Relaxed crystal structures

V2O5 (P63/m), relaxed in r2SCAN+D4:
{"group": "P6_3/m", "cell": {"a": 14.206, "c": 3.556}, "sites": [["V", "6h", 0.3597, 0.093, 0.25], ["V", "6h", 0.34, 0.9072, 0.75], ["O", "6h", 0.2527, 0.099, 0.25], ["O", "6h", 0.4484, 0.9025, 0.75], ["O", "6h", 0.463, 0.233, 0.25], ["O", "6h", 0.3756, 0.0616, 0.75], ["O", "6h", 0.3186, 0.9349, 0.25]]}

V2O5 (P42/m), relaxed in r2SCAN+D4:
{"group": "P4_2/m", "cell": {"a": 9.624, "c": 3.565}, "sites": [["V", "4j", 0.3085, 0.036, 0], ["V", "4j", 0.2687, 0.2934, 0.5], ["O", "4j", 0.4126, 0.8813, 0], ["O", "4j", 0.162, 0.9637, 0], ["O", "4j", 0.2559, 0.2376, 0], ["O", "4j", 0.3373, 0.093, 0.5], ["O", "4j", 0.3987, 0.3886, 0.5]]}

V2O5 (P42/m), relaxed in r2SCAN+D4:
{"group": "P4_2/m", "cell": {"a": 6.685, "c": 3.516}, "sites": [["V", "4j", 0.2648, 0.1224, 0], ["O", "4j", 0.1941, 0.0567, 0.5], ["O", "4j", 0.317, 0.3493, 0], ["O", "2d", 0.5, 0, 0]]}

V2O5 (C2/m), relaxed in r2SCAN+D4:
{"group": "C2/m", "cell": {"a": 23.015, "b": 3.521, "c": 6.728, "beta": 107.3}, "sites": [["V", "4i", 0.0373, 0, 0.3044], ["V", "4i", 0.5803, 0, 0.9639], ["V", "4i", 0.7255, 0, 0.1434], ["O", "2c", 0, 0, 0.5], ["O", "4i", 0.5173, 0, 0.213], ["O", "4i", 0.106, 0, 0.4284], ["O", "4i", 0.0589, 0, 0.0047], ["O", "4i", 0.6014, 0, 0.763], ["O", "4i", 0.6496, 0, 0.1663], ["O", "4i", 0.7695, 0, 0.369], ["O", "4i", 0.2217, 0, 0.0441]]}

V2O5 (C2/m), relaxed in r2SCAN+D4:
{"group": "C2/m", "cell": {"a": 15.307, "b": 3.561, "c": 10.107, "beta": 110.62}, "sites": [["V", "4i", 0.3411, 0, 0.1112], ["V", "4i", 0.1176, 0, 0.1165], ["V", "4i", 0.292, 0, 0.4153], ["O", "2a", 0, 0, 0], ["O", "4i", 0.1819, 0, 0.9436], ["O", "4i", 0.3633, 0, 0.9242], ["O", "4i", 0.4428, 0, 0.22], ["O", "4i", 0.2681, 0, 0.2241], ["O", "4i", 0.1123, 0, 0.2695], ["O", "4i", 0.2433, 0, 0.5743], ["O", "4i", 0.4001, 0, 0.4814]]}

V13O31 (P-6), relaxed in r2SCAN+D4:
{"group": "P-6", "cell": {"a": 14.016, "c": 3.61}, "sites": [["V", "1a", 0, 0, 0], ["V", "3j", 0.0051, 0.2372, 0], ["V", "3j", 0.2737, 0.2275, 0], ["V", "3k", 0.0041, 0.4085, 0.5], ["V", "3k", 0.0917, 0.6723, 0.5], ["O", "1b", 0, 0, 0.5], ["O", "3j", 0.028, 0.385, 0], ["O", "3j", 0.0407, 0.6534, 0], ["O", "3j", 0.1216, 0.8779, 0], ["O", "3j", 0.1552, 0.0767, 0], ["O", "3j", 0.3617, 0.1871, 0], ["O", "3k", 0.1025, 0.5521, 0.5], ["O", "3k", 0.2128, 0.7723, 0.5], ["O", "3k", 0.2663, 0.2577, 0.5], ["O", "3k", 0.2729, 0.0186, 0.5], ["O", "3k", 0.5125, 0.1101, 0.5]]}

V2O5 (I4/m), relaxed in r2SCAN+D4:
{"group": "I4/m", "cell": {"a": 14.755, "c": 3.564}, "sites": [["V", "8h", 0.6869, 0.0772, 0], ["V", "8h", 0.1171, 0.7338, 0], ["O", "8h", 0.7775, 0.9959, 0], ["O", "8h", 0.6065, 0.0073, 0], ["O", "8h", 0.6192, 0.1971, 0], ["O", "8h", 0.1905, 0.6179, 0], ["O", "8h", 0.1823, 0.8191, 0]]}

V2O5 (I4/m), relaxed in r2SCAN+D4:
{"group": "I4/m", "cell": {"a": 22.921, "c": 3.558}, "sites": [["V", "8h", 0.1954, 0.2168, 0], ["V", "8h", 0.3395, 0.1757, 0], ["V", "8h", 0.2394, 0.0745, 0], ["V", "8h", 0.8037, 0.4867, 0], ["O", "8h", 0.4101, 0.2071, 0], ["O", "8h", 0.2918, 0.2629, 0], ["O", "8h", 0.1742, 0.3032, 0], ["O", "8h", 0.1343, 0.1872, 0], ["O", "8h", 0.2468, 0.1543, 0], ["O", "8h", 0.3506, 0.1078, 0], ["O", "8h", 0.2785, 0.9976, 0], ["O", "8h", 0.1725, 0.0634, 0], ["O", "8h", 0.7625, 0.5642, 0], ["O", "8h", 0.8708, 0.4965, 0]]}

V2O5 (I4/m), relaxed in r2SCAN+D4:
{"group": "I4/m", "cell": {"a": 21.492, "c": 3.578}, "sites": [["V", "8h", 0.2012, 0.1986, 0], ["V", "8h", 0.3665, 0.2094, 0], ["V", "8h", 0.2794, 0.0644, 0], ["V", "8h", 0.8619, 0.4848, 0], ["O", "8h", 0.4278, 0.2498, 0], ["O", "8h", 0.2937, 0.2742, 0], ["O", "8h", 0.158, 0.2823, 0], ["O", "8h", 0.1451, 0.1528, 0], ["O", "8h", 0.2687, 0.1481, 0], ["O", "8h", 0.3994, 0.1336, 0], ["O", "8h", 0.3365, 0.9918, 0], ["O", "8h", 0.2124, 0.0375, 0], ["O", "8h", 0.8069, 0.5593, 0], ["O", "8h", 0.9298, 0.5096, 0]]}

V2O5 (I4/m), relaxed in r2SCAN+D4:
{"group": "I4/m", "cell": {"a": 21.847, "c": 3.569}, "sites": [["V", "8h", 0.2169, 0.1946, 0], ["V", "8h", 0.3703, 0.2248, 0], ["V", "8h", 0.2921, 0.0761, 0], ["V", "8h", 0.7101, 0.4977, 0], ["O", "8h", 0.4162, 0.2925, 0], ["O", "8h", 0.2809, 0.2819, 0], ["O", "8h", 0.1534, 0.2624, 0], ["O", "8h", 0.1784, 0.134, 0], ["O", "8h", 0.2951, 0.1606, 0], ["O", "8h", 0.4196, 0.1726, 0], ["O", "8h", 0.2383, 0.0043, 0], ["O", "8h", 0.3598, 0.0544, 0], ["O", "8h", 0.7662, 0.5702, 0], ["O", "8h", 0.6425, 0.5199, 0]]}

V2O5 (C2/m), relaxed in r2SCAN+D4:
{"group": "C2/m", "cell": {"a": 23.345, "b": 3.556, "c": 22.323, "beta": 119.53}, "sites": [["V", "4i", 0.309, 0, 0.9921], ["V", "4i", 0.2871, 0, 0.1338], ["V", "4i", 0.4381, 0, 0.1558], ["V", "4i", 0.9964, 0, 0.2841], ["V", "4i", 0.2818, 0, 0.5726], ["V", "4i", 0.1187, 0, 0.449], ["V", "4i", 0.1926, 0, 0.637], ["V", "4i", 0.7748, 0, 0.7628], ["O", "4i", 0.2246, 0, 0.1572], ["O", "4i", 0.2186, 0, 0.0188], ["O", "4i", 0.2282, 0, 0.8952], ["O", "4i", 0.3664, 0, 0.9755], ["O", "4i", 0.3515, 0, 0.087], ["O", "4i", 0.3532, 0, 0.2051], ["O", "4i", 0.4995, 0, 0.2566], ["O", "4i", 0.4794, 0, 0.1184], ["O", "4i", 0.9382, 0, 0.1811], ["O", "4i", 0.9489, 0, 0.3143], ["O", "4i", 0.0761, 0, 0.3568], ["O", "4i", 0.2198, 0, 0.451], ["O", "4i", 0.3543, 0, 0.5481], ["O", "4i", 0.3184, 0, 0.6535], ["O", "4i", 0.1951, 0, 0.5559], ["O", "4i", 0.0628, 0, 0.4679], ["O", "4i", 0.118, 0, 0.6135], ["O", "4i", 0.2438, 0, 0.7392], ["O", "4i", 0.7201, 0, 0.66], ["O", "4i", 0.8484, 0, 0.7812]]}

V2O5 (I4/m), relaxed in r2SCAN:
{"group": "I4/m", "cell": {"a": 23.074, "c": 3.561}, "sites": [["V", "8h", 0.1961, 0.2164, 0], ["V", "8h", 0.3403, 0.1769, 0], ["V", "8h", 0.2408, 0.0753, 0], ["V", "8h", 0.8036, 0.4869, 0], ["O", "8h", 0.4107, 0.2076, 0], ["O", "8h", 0.2916, 0.2631, 0], ["O", "8h", 0.1737, 0.3022, 0], ["O", "8h", 0.1356, 0.1864, 0], ["O", "8h", 0.2476, 0.1547, 0], ["O", "8h", 0.351, 0.1094, 0], ["O", "8h", 0.2789, 0.9982, 0], ["O", "8h", 0.1743, 0.0641, 0], ["O", "8h", 0.7637, 0.5646, 0], ["O", "8h", 0.8704, 0.4961, 0]]}
